Relaxed surfaces of NaCsSr6Nb16O32 (Pm)

Miller indices refer to the conventional cell with roughly a = 5.1 Å, b = 5.9 Å, c = 25.9 Å, beta = 89.3°. A slab's termination, or an adsorbate's site, needn't be the most stable one. Unless it was free, the lattice is the bulk crystal's, which may come from another functional.

A (100) slab (2 Cs, 2 Na, 32 Nb, 64 O and 12 Sr atoms), relaxed in r2SCAN with the first 40 atoms held:
112
Lattice="5.895 0 0 0 25.9153 0 0 0 28.2418" pbc="T T F"
Nb 2.947 9.483 12.244
Nb 0 9.453 12.274
Nb 0 22.821 12.411
Nb 2.947 22.891 12.41
Sr 2.947 6.293 12.503
Sr 0 0.121 12.581
Sr 2.947 19.672 12.661
Na 0 13.659 12.759
Nb 1.474 3.213 13.294
Nb 4.421 3.213 13.294
Nb 1.474 16.621 13.466
Nb 4.421 16.621 13.466
O 0 10.706 13.934
O 2.947 10.703 13.932
O 0 8.204 13.96
O 2.947 8.221 13.958
O 0 4.482 14.126
O 2.947 4.52 14.128
O 0 21.579 14.114
O 2.947 21.619 14.116
O 0 24.137 14.085
O 2.947 24.177 14.081
O 0 1.924 14.161
O 2.947 1.963 14.157
O 0 15.365 14.298
O 2.947 15.445 14.307
O 0 17.875 14.297
O 2.947 17.924 14.305
Nb 1.484 9.497 14.793
Nb 4.411 9.497 14.793
Nb 1.474 22.888 14.948
Nb 4.421 22.888 14.948
Sr 0 6.437 15.579
Sr 2.947 0.068 15.661
Cs 2.947 13.01 15.675
Sr 0 19.808 15.741
Nb 0 3.211 15.831
Nb 2.947 3.28 15.831
Nb 0 16.603 16
Nb 2.947 16.659 16.003
Nb 1.471 3.148 8.324
Nb 4.424 3.148 8.324
O 0 1.89 9.024
O 0 4.443 9.03
O 2.947 4.415 8.995
O 2.947 1.862 9.057
Cs 2.947 12.725 10.363
Sr 0 6.473 10.516
Sr 2.947 25.849 10.579
Nb 0 3.145 10.746
Nb 2.947 3.206 10.745
Sr 0 19.852 10.732
Nb 0 16.553 10.974
Nb 2.947 16.577 10.985
O 1.472 10.62 11.499
O 4.423 10.62 11.499
O 1.51 1.858 11.602
O 4.385 1.858 11.602
O 1.439 4.499 11.567
O 4.456 4.499 11.567
O 1.467 8.072 11.564
O 4.428 8.072 11.564
O 1.47 24.168 11.638
O 4.425 24.168 11.638
O 1.462 15.285 11.729
O 4.433 15.285 11.729
O 1.444 17.966 11.654
O 4.451 17.966 11.654
O 1.477 21.522 11.67
O 4.418 21.522 11.67
O 1.509 8.144 16.537
O 4.386 8.144 16.537
O 1.454 10.682 16.534
O 4.441 10.682 16.534
O 1.48 1.93 16.597
O 4.415 1.93 16.597
O 1.468 4.564 16.568
O 4.427 4.564 16.568
O 1.438 24.248 16.624
O 4.457 24.248 16.624
O 1.495 21.618 16.685
O 4.4 21.618 16.685
O 1.45 17.918 16.833
O 4.445 17.918 16.833
O 1.445 15.425 16.858
O 4.45 15.425 16.858
Nb 2.947 9.498 17.349
Nb 0 9.458 17.355
Nb 0 22.92 17.496
Nb 2.947 22.97 17.492
Sr 2.947 6.257 17.586
Sr 0 0.285 17.653
Sr 2.947 19.582 18.065
Na 0 12.983 18.683
Nb 1.528 16.37 18.683
Nb 4.367 16.37 18.683
O 0 8.206 19.134
O 2.947 8.175 19.113
O 0 17.56 19.138
O 0 10.73 19.165
O 2.947 10.693 19.169
O 0 15.131 19.154
O 0 24.302 19.167
O 2.947 24.279 19.18
O 2.947 21.746 19.253
O 0 21.768 19.273
O 2.947 15.195 19.37
O 2.947 17.655 19.364
Nb 1.47 9.455 19.805
Nb 4.425 9.455 19.805
Nb 1.476 23.04 19.918
Nb 4.419 23.04 19.918

A (10-2) slab (3 Cs, 3 Na, 48 Nb, 96 O and 18 Sr atoms), relaxed in r2SCAN with the first 56 atoms held:
168
Lattice="5.895 0 0 0 27.972 0 0 0 29.6723" pbc="T T F"
Nb 1.474 5.483 12.922
Nb 4.421 5.483 12.922
Nb 1.474 19.951 12.918
Nb 4.421 19.951 12.918
O 1.448 0.224 13.104
O 4.447 0.224 13.104
O 0 6.968 13.234
O 2.947 7.004 13.222
O 1.45 13.633 13.161
O 4.445 13.633 13.161
O 0 21.422 13.235
O 2.947 21.471 13.224
Na 0 16.936 13.341
Sr 0 2.344 13.387
Sr 0 9.319 13.873
Sr 0 23.749 13.873
O 1.491 11.298 14.121
O 4.404 11.298 14.121
O 2.947 19.164 14.131
O 1.5 25.752 14.098
O 4.395 25.752 14.098
O 0 4.599 14.2
O 2.947 4.635 14.182
O 0 19.086 14.152
Nb 0 12.842 14.424
Nb 2.947 12.86 14.385
Nb 0 27.261 14.402
Nb 2.947 27.326 14.376
Nb 0 6.407 15.286
Nb 2.947 6.471 15.26
Nb 0 20.86 15.284
Nb 2.947 20.913 15.267
O 0 1.125 15.48
O 2.947 1.161 15.462
O 0 14.615 15.512
O 2.947 14.612 15.512
O 1.448 7.979 15.565
O 4.447 7.979 15.565
O 1.446 22.436 15.557
O 4.449 22.436 15.557
Sr 2.947 9.985 15.791
Sr 2.947 24.42 15.784
Sr 2.947 3.419 16.274
Cs 2.947 17.396 16.292
O 2.947 12.31 16.442
O 0 26.726 16.441
O 2.947 26.764 16.428
O 0 12.295 16.45
O 1.5 5.535 16.558
O 4.395 5.535 16.558
O 1.469 20.073 16.55
O 4.426 20.073 16.55
Nb 1.474 0.277 16.74
Nb 4.421 0.277 16.74
Nb 1.484 13.804 16.754
Nb 4.411 13.804 16.754
Nb 1.49 18.212 8.213
Nb 4.405 18.212 8.213
Nb 1.511 3.648 8.262
Nb 4.384 3.648 8.262
O 0 19.624 8.421
O 2.947 19.623 8.438
Sr 0 0.179 8.484
O 0 5.079 8.452
O 2.947 5.085 8.487
O 1.427 11.691 8.583
O 4.467 11.691 8.583
Na 0 13.505 8.62
O 1.425 26.26 8.565
O 4.47 26.26 8.565
Sr 0 7.459 9.108
Sr 0 21.973 9.115
O 0 17.233 9.209
O 2.947 17.263 9.242
O 0 2.657 9.39
O 2.947 2.703 9.38
O 1.475 9.333 9.515
O 4.42 9.333 9.515
O 1.483 23.838 9.495
O 4.412 23.838 9.495
Nb 2.947 10.924 9.595
Nb 2.947 25.405 9.626
Nb 0 10.814 9.702
Nb 0 25.305 9.712
Nb 0 4.482 10.544
Nb 0 19 10.548
Nb 2.947 19.038 10.536
Nb 2.947 4.574 10.555
O 2.947 27.182 10.746
O 1.438 6.053 10.835
O 4.457 6.053 10.835
O 0 12.634 10.763
O 2.947 12.639 10.756
O 1.439 20.543 10.826
O 4.456 20.543 10.826
O 0 27.165 10.757
Sr 2.947 8.085 11.078
Sr 2.947 22.546 11.072
Sr 2.947 1.445 11.514
Cs 2.947 15.43 11.458
O 0 10.357 11.739
O 2.947 10.388 11.698
O 0 24.826 11.74
O 2.947 24.865 11.694
O 1.502 3.615 11.816
O 4.393 3.615 11.816
O 1.463 18.159 11.774
O 4.432 18.159 11.774
Nb 1.486 11.865 12.035
Nb 4.409 11.865 12.035
Nb 1.475 26.328 12.018
Nb 4.42 26.328 12.018
Nb 1.472 7.41 17.645
Nb 4.423 7.41 17.645
Nb 1.47 21.874 17.642
Nb 4.425 21.874 17.642
O 1.445 2.148 17.843
O 4.449 2.148 17.843
O 2.947 8.912 17.92
O 1.457 15.557 17.923
O 4.438 15.557 17.923
O 2.947 23.383 17.936
O 0 8.877 17.965
O 0 23.338 17.979
Sr 0 4.322 18.149
Na 0 18.946 18.056
Sr 0 11.205 18.588
Sr 0 25.65 18.583
O 1.509 27.683 18.827
O 4.386 27.683 18.827
O 0 6.562 18.921
O 2.947 6.581 18.911
O 1.504 13.211 18.867
O 4.391 13.211 18.867
O 0 21.058 18.917
O 2.947 21.114 18.909
Nb 0 1.19 19.106
Nb 2.947 1.282 19.117
Nb 0 14.728 19.137
Nb 2.947 14.758 19.122
Nb 2.947 8.451 19.948
Nb 0 8.348 20.034
Nb 2.947 22.905 19.992
Nb 0 22.823 20.071
O 1.473 24.406 20.141
O 4.422 24.406 20.141
O 1.469 9.92 20.164
O 4.426 9.92 20.164
O 0 3.062 20.279
O 2.947 3.111 20.27
O 0 16.576 20.355
O 2.947 16.565 20.39
Sr 2.947 26.277 20.544
Sr 2.947 11.807 20.562
O 1.523 7.496 21.098
O 4.372 7.496 21.098
O 1.503 22.087 21.11
O 4.392 22.087 21.11
O 0 0.683 21.174
O 2.947 0.688 21.208
Sr 2.947 5.602 21.175
O 0 14.218 21.251
O 2.947 14.204 21.256
Nb 1.437 2.12 21.398
Nb 4.458 2.12 21.398
Nb 1.452 15.632 21.42
Nb 4.443 15.632 21.42
Cs 2.947 19.625 21.478

A (120) slab (4 Cs, 4 Na, 64 Nb, 128 O and 24 Sr atoms), relaxed in r2SCAN with the first 93 atoms held:
224
Lattice="11.7882 0 0 -0.2809 25.9138 0 0 0 25.9344" pbc="T T F"
Sr 9.44 0.095 10.92
Na 9.138 13.632 11.01
Sr 3.264 19.645 10.961
O 5.185 8.119 11.605
O 11.097 8.119 11.635
O 2.265 8.182 11.609
O 8.157 8.165 11.611
O 5.214 10.643 11.62
O 11.085 10.643 11.579
O 2.26 10.664 11.596
O 8.153 10.667 11.597
O 2.16 1.923 11.709
O 5.105 1.863 11.681
O 8.051 1.883 11.711
O 11.025 1.863 11.726
O 8.054 4.441 11.693
O 2.158 4.48 11.694
O 5.131 4.5 11.709
O 10.999 4.5 11.664
O 10.71 17.897 11.745
O 4.906 21.518 11.672
O 7.879 21.538 11.687
O 10.826 21.519 11.717
O 1.983 21.578 11.688
O 1.985 24.136 11.671
O 7.877 24.096 11.673
O 4.932 24.156 11.701
O 10.8 24.156 11.656
O 4.806 15.334 11.805
O 7.787 15.323 11.78
O 10.695 15.334 11.796
O 1.884 15.403 11.784
O 7.761 17.832 11.779
O 1.86 17.881 11.783
O 4.844 17.897 11.793
Sr 6.775 6.383 12.42
Sr 0.878 0.013 12.461
Nb 0.697 3.224 12.546
Nb 6.591 3.155 12.546
Cs 0.726 12.955 12.468
Sr 6.49 19.752 12.501
Nb 3.631 3.188 12.553
Nb 9.525 3.188 12.553
Nb 6.3 16.545 12.631
Nb 0.402 16.6 12.632
Nb 3.337 16.594 12.64
Nb 9.231 16.594 12.639
Nb 5.184 9.445 13.32
Nb 2.26 9.459 13.295
Nb 8.164 9.459 13.312
Nb 11.104 9.477 13.304
Sr 10.913 6.284 13.434
Nb 1.986 22.847 13.381
Nb 4.92 22.812 13.388
Nb 7.88 22.847 13.381
Nb 10.814 22.882 13.388
Sr 5.019 0.111 13.473
Sr 10.632 19.661 13.513
Na 4.718 13.648 13.562
O 3.733 10.683 14.15
O 6.665 10.659 14.131
O 9.628 10.68 14.149
O 0.685 1.878 14.233
O 3.634 4.457 14.246
O 6.579 4.516 14.217
O 9.526 4.496 14.247
O 0.765 8.135 14.157
O 6.677 8.135 14.188
O 3.737 8.181 14.163
O 9.633 8.198 14.162
O 0.794 10.659 14.172
O 0.486 21.534 14.225
O 3.459 21.554 14.24
O 9.351 21.594 14.241
O 3.457 24.112 14.225
O 6.38 24.172 14.208
O 9.354 24.152 14.223
O 3.631 1.899 14.263
O 6.605 1.879 14.278
O 9.529 1.939 14.261
O 0.711 4.516 14.262
O 3.367 15.339 14.332
O 6.275 15.35 14.348
O 9.252 15.419 14.336
O 3.341 17.848 14.331
O 0.424 17.913 14.345
O 6.29 17.913 14.297
O 9.228 17.897 14.335
O 6.406 21.535 14.27
O 0.512 24.172 14.253
O 0.386 15.35 14.357
Sr 8.246 0.029 15.014
Sr 2.355 6.399 14.972
Nb 5.19 9.418 8.303
Nb 2.256 9.455 8.311
Nb 8.194 9.508 8.296
Nb 11.1 9.509 8.303
Sr 1.992 0.227 8.412
Sr 7.905 6.08 8.393
Sr 7.597 19.466 8.432
Nb 1.999 22.758 8.388
Nb 4.913 22.758 8.385
Nb 7.897 22.857 8.388
Nb 10.808 22.857 8.387
O 9.613 8.104 8.877
O 6.716 8.155 8.924
O 0.779 8.183 8.965
O 3.728 8.176 9.026
O 0.814 10.739 8.996
O 3.735 10.699 8.952
O 6.671 10.664 8.953
Na 1.747 13.542 8.962
O 9.327 21.465 9.006
O 3.432 24.161 8.982
O 9.635 10.698 9.054
O 0.495 21.53 9.101
O 6.431 21.515 9.118
O 0.534 24.115 9.103
O 6.393 24.093 9.077
O 3.617 4.35 9.244
O 3.466 21.542 9.197
O 9.361 24.09 9.179
O 0.686 1.834 9.334
O 3.62 1.782 9.295
O 9.51 1.928 9.323
O 6.575 1.963 9.29
O 0.683 4.365 9.275
O 6.578 4.491 9.311
O 9.522 4.521 9.271
O 6.29 15.487 9.302
O 0.355 17.717 9.331
O 9.215 17.893 9.329
O 0.411 15.248 9.428
O 3.322 15.313 9.397
O 9.211 15.345 9.405
O 3.336 17.808 9.404
O 6.296 17.927 9.426
Sr 11.241 6.296 9.827
Sr 5.339 0.054 9.868
Cs 5.33 13.018 9.937
Sr 10.943 19.646 9.914
Nb 2.151 3.149 10.011
Nb 10.998 3.125 9.991
Nb 5.107 3.202 9.987
Nb 8.05 3.174 10.015
Nb 10.729 16.445 10.025
Nb 1.876 16.55 10.041
Nb 4.809 16.594 10.048
Nb 7.745 16.565 10.058
Sr 3.552 6.237 10.645
Nb 0.794 9.444 10.773
Nb 6.683 9.435 10.764
Nb 9.611 9.433 10.788
Nb 3.735 9.473 10.781
Nb 0.514 22.833 10.836
Nb 6.407 22.823 10.835
Nb 9.343 22.78 10.866
Nb 3.447 22.877 10.865
Nb 2.169 3.158 15.069
Nb 5.102 3.198 15.099
Nb 10.998 3.211 15.099
Nb 8.062 3.253 15.068
Cs 8.133 12.964 15.248
Nb 1.873 16.53 15.16
Nb 4.813 16.599 15.168
Nb 7.769 16.628 15.156
Nb 10.718 16.597 15.179
Sr 2.063 19.785 15.303
Nb 0.781 9.449 15.906
Nb 3.727 9.527 15.898
Nb 6.682 9.53 15.907
Nb 9.632 9.477 15.877
Nb 0.511 22.831 15.947
Nb 3.466 22.886 15.922
Nb 6.408 22.914 15.943
Nb 9.355 22.862 15.919
Sr 6.447 6.364 16.006
Na 0.582 12.49 16.043
Sr 0.56 0.065 16.065
Sr 6.161 19.75 16.1
O 2.277 8.258 16.548
O 2.221 10.747 16.546
O 5.21 10.735 16.539
O 8.17 8.062 16.573
O 11.08 8.179 16.572
O 5.221 8.282 16.56
O 11.113 10.665 16.556
O 10.829 21.541 16.618
O 7.895 24.109 16.61
O 10.832 24.07 16.645
O 4.931 24.203 16.599
O 1.998 24.25 16.639
O 2.151 4.492 16.738
O 8.168 10.563 16.669
O 7.883 21.517 16.661
O 2 21.682 16.69
O 4.934 21.675 16.662
O 5.08 1.911 16.827
O 8.045 1.938 16.753
O 5.119 4.49 16.842
O 10.973 4.519 16.814
O 11.012 1.938 16.855
O 8.074 4.556 16.931
O 10.717 15.316 16.929
O 7.742 15.374 16.904
O 1.862 17.82 16.915
O 2.182 1.871 16.951
O 1.883 15.283 16.976
O 4.829 15.348 16.95
O 4.813 17.88 16.966
O 10.701 17.85 17.026
O 7.798 17.951 17.052
Nb 6.597 3.164 17.549
Nb 9.508 3.171 17.547
Nb 0.703 3.275 17.548
Nb 3.613 3.269 17.548
Sr 9.785 6.559 17.486
Sr 9.498 19.942 17.514
Sr 3.625 25.805 17.528
Nb 0.408 16.541 17.63
Nb 9.231 16.519 17.643
Nb 3.345 16.58 17.626
Nb 6.293 16.583 17.651
Cs 3.913 12.661 18.049

A (121) slab (5 Cs, 5 Na, 80 Nb, 160 O and 30 Sr atoms), relaxed in r2SCAN with the first 109 atoms held:
280
Lattice="11.7882 0 0 4.1392 26.0233 0 0 0 29.7806" pbc="T T F"
Sr 7.965 5.676 12.424
O 13.772 23.632 12.452
Nb 2.236 8.833 12.62
Nb 5.216 8.847 12.613
Nb 11.1 8.848 12.596
Nb 8.156 8.865 12.608
Nb 3.352 15.966 12.63
Nb 6.283 16.013 12.644
Nb 9.243 16.021 12.637
Nb 12.177 16.013 12.644
O 0.683 1.231 12.819
O 3.657 1.209 12.831
O 9.525 1.213 12.787
O 6.581 1.27 12.82
Sr 3.542 19.17 12.816
O 3.631 3.839 13.029
O 0.686 3.778 13.052
O 6.578 3.816 13.057
O 9.551 3.835 13.074
O 9.605 7.446 13.325
O 6.685 7.509 13.336
O 12.577 7.491 13.335
Na 13.558 12.991 13.273
O 3.729 7.443 13.355
Sr 9.438 25.319 13.382
O 3.717 9.96 13.546
O 6.68 9.98 13.566
O 9.634 9.957 13.587
O 12.573 9.983 13.567
Nb 2.157 2.447 13.785
Nb 8.052 2.447 13.785
Nb 11.011 2.414 13.775
Nb 5.117 2.483 13.781
Sr 7.684 18.98 13.814
Sr 11.195 5.639 13.966
Nb 13.76 22.128 13.999
Nb 4.932 22.164 13.995
Nb 7.866 22.198 14.005
Nb 10.826 22.164 13.995
O 3.327 14.608 14.223
O 9.226 14.608 14.231
O 12.207 14.598 14.205
O 6.304 14.678 14.217
O 3.342 17.164 14.423
Sr 13.579 25.317 14.398
O 6.28 17.144 14.459
O 12.181 17.096 14.451
O 9.264 17.159 14.471
Cs 5.147 12.174 14.658
O 6.403 20.832 14.728
O 9.326 20.775 14.706
O 12.299 20.793 14.723
O 3.458 20.77 14.751
O 15.22 23.401 14.948
Sr 3.545 5.441 14.965
O 12.297 23.34 14.959
O 6.406 23.38 14.961
O 9.352 23.397 14.993
Nb 3.736 8.631 15.149
Nb 6.68 8.614 15.138
Nb 9.604 8.598 15.161
Nb 12.584 8.612 15.155
Nb 10.72 15.731 15.172
Nb 4.822 15.786 15.179
Nb 7.757 15.779 15.186
Nb 13.651 15.779 15.185
O 5.105 0.978 15.328
O 2.16 1.036 15.362
O 8.051 0.996 15.36
O 11.025 0.974 15.373
Sr 10.91 18.935 15.357
O 8.054 3.544 15.594
O 2.158 3.582 15.598
O 5.131 3.6 15.615
O 10.999 3.605 15.571
Na 9.138 12.756 15.815
O 5.185 7.212 15.867
O 11.097 7.209 15.897
O 2.265 7.274 15.877
O 8.157 7.257 15.877
Sr 5.018 25.085 15.924
O 2.26 9.746 16.108
O 5.214 9.722 16.129
O 8.153 9.748 16.109
O 11.085 9.726 16.088
Nb 0.697 2.248 16.323
Nb 3.631 2.212 16.327
Nb 6.591 2.179 16.316
Nb 9.525 2.212 16.327
Sr 3.264 18.745 16.356
Sr 6.775 5.405 16.507
Nb 6.406 21.929 16.536
Nb 9.34 21.893 16.541
Nb 12.3 21.929 16.537
Nb 15.234 21.963 16.547
O 7.787 14.364 16.747
O 4.806 14.373 16.773
O 10.695 14.374 16.764
O 13.672 14.443 16.759
Sr 9.159 25.083 16.94
O 4.844 16.925 17.013
O 7.761 16.861 16.992
O 10.71 16.929 16.965
O 13.648 16.91 17.001
Cs 12.515 11.94 17.2
O 4.906 20.54 17.248
O 10.826 20.536 17.293
O 7.879 20.558 17.265
O 13.771 20.598 17.27
Na 10.615 13.707 8.274
Sr 4.655 19.263 8.782
Nb 4.948 22.642 9.012
Nb 7.875 22.632 9.008
Nb 10.843 22.582 9.006
Nb 13.768 22.593 9.006
Cs 2.302 12.685 9.225
O 3.347 15.137 9.23
O 9.241 14.985 9.289
O 12.166 14.978 9.26
O 6.271 15.062 9.289
Sr 10.563 25.942 9.398
O 9.213 17.455 9.465
O 12.182 17.457 9.467
O 3.343 17.581 9.526
O 6.276 17.61 9.479
O 6.383 21.192 9.515
O 3.475 21.254 9.619
O 9.358 21.261 9.605
O 12.319 21.292 9.672
O 9.37 23.842 9.846
O 15.254 23.836 9.835
O 12.278 23.92 9.759
Sr 12.324 5.739 9.918
O 6.424 23.795 9.895
Nb 7.775 16.132 10.036
Nb 9.614 9.047 10.141
Nb 12.595 9.14 10.14
Nb 4.801 16.2 10.07
Nb 10.706 16.192 10.057
Nb 13.654 16.199 10.053
Nb 3.728 9.116 10.15
Nb 6.672 9.06 10.154
Sr 8.004 19.31 10.237
O 5.102 1.432 10.441
O 8.046 1.407 10.397
O 2.143 1.576 10.383
O 10.998 1.568 10.411
O 5.1 3.953 10.642
O 2.23 7.689 10.616
O 8.036 3.984 10.674
O 2.151 4.129 10.66
O 11.002 4.08 10.697
O 5.197 7.747 10.71
O 11.132 7.741 10.671
Na 6.228 13.291 10.736
O 8.151 7.736 10.769
Sr 13.905 25.635 10.812
O 5.214 10.286 10.934
O 8.15 10.252 10.899
O 11.089 10.257 10.927
O 2.261 10.267 11.026
Sr 12.12 19.19 11.042
Nb 3.634 2.657 11.226
Nb 9.522 2.738 11.238
Nb 0.677 2.706 11.257
Nb 6.577 2.682 11.256
Sr 3.864 5.809 11.39
Nb 6.401 22.336 11.473
Nb 9.362 22.395 11.454
Nb 12.294 22.448 11.485
Nb 15.254 22.395 11.456
Sr 6.223 25.608 11.616
O 4.836 14.831 11.668
O 13.653 14.832 11.671
O 7.745 14.851 11.678
O 10.721 14.911 11.678
O 4.81 17.309 11.893
O 7.763 17.373 11.866
O 10.712 17.363 11.885
O 13.668 17.365 11.898
Cs 9.569 12.456 12.197
O 4.933 21.029 12.184
O 7.888 21.006 12.2
O 13.752 21.03 12.157
O 10.844 21.081 12.169
O 4.949 23.56 12.393
O 7.858 23.613 12.39
O 10.827 23.609 12.417
Sr 10.968 5.225 17.545
O 4.926 23.147 17.522
O 7.88 23.092 17.474
O 10.822 23.143 17.494
O 13.756 23.12 17.515
Nb 2.261 8.365 17.626
Nb 5.181 8.361 17.676
Nb 8.143 8.367 17.7
Nb 11.11 8.392 17.701
Nb 3.354 15.536 17.682
Nb 6.285 15.47 17.685
Nb 9.234 15.55 17.691
Nb 12.199 15.565 17.696
O 0.677 0.748 17.88
O 3.626 0.766 17.9
O 6.6 0.758 17.927
O 9.508 0.812 17.924
O 9.529 3.343 18.139
O 6.569 3.361 18.121
Sr 6.489 18.697 18.146
O 0.71 3.341 18.174
O 3.611 3.295 18.161
O 6.642 6.976 18.432
O 9.638 7.039 18.386
O 12.609 7.005 18.408
O 3.69 7.049 18.488
O 3.704 9.457 18.695
O 6.663 9.451 18.679
O 9.615 9.491 18.679
O 12.636 9.45 18.682
Sr 12.375 24.781 18.709
Nb 2.162 1.926 18.839
Nb 8.057 2.031 18.846
Nb 5.093 1.97 18.868
Nb 10.989 1.978 18.869
Sr 10.597 18.579 18.917
Nb 4.931 21.652 19.086
Nb 7.885 21.716 19.063
Nb 10.825 21.714 19.097
Nb 13.778 21.658 19.069
Sr 2.32 5.194 19.344
O 12.202 14.122 19.296
O 9.256 14.182 19.334
O 6.26 14.081 19.42
O 6.286 16.61 19.524
Sr 4.696 24.767 19.503
O 3.334 16.543 19.646
O 9.239 16.68 19.576
O 3.466 20.286 19.622
O 12.228 16.693 19.675
O 12.307 20.237 19.657
O 6.423 20.446 19.719
O 9.35 20.429 19.683
O 12.315 22.79 19.945
O 15.247 22.812 19.906
O 6.417 23.007 19.908
O 9.357 22.961 19.867
Cs 8.07 11.623 20.005
Sr 6.447 5.016 20.074
Nb 7.795 15.348 20.147
Nb 9.625 8.084 20.217
Nb 13.665 15.123 20.159
Nb 4.83 15.193 20.156
Nb 10.708 15.308 20.165
Nb 6.716 8.171 20.294
Sr 13.915 18.584 20.313
O 8.031 0.561 20.418
Nb 3.775 8.181 20.354
Nb 12.49 8.262 20.354
Na 3.684 11.122 20.395
O 5.082 0.514 20.462
O 10.99 0.527 20.483
O 2.177 0.444 20.564
O 2.136 3.07 20.663
O 5.096 3.087 20.729
O 10.978 3.104 20.712
O 8.07 3.151 20.819
O 8.179 6.625 20.773
O 11.11 6.733 20.758
O 5.222 6.869 20.866
O 2.241 6.962 20.869
O 2.305 9.388 20.932
O 5.186 9.36 21.007
Sr 8.036 24.448 20.956
O 8.164 9.108 21.158
O 11.077 9.189 21.16
O 3.359 14.369 21.2
Nb 6.58 1.711 21.312
Nb 9.506 1.708 21.309
Nb 0.687 1.767 21.32
Nb 3.611 1.772 21.319
Sr 9.805 5.075 21.586
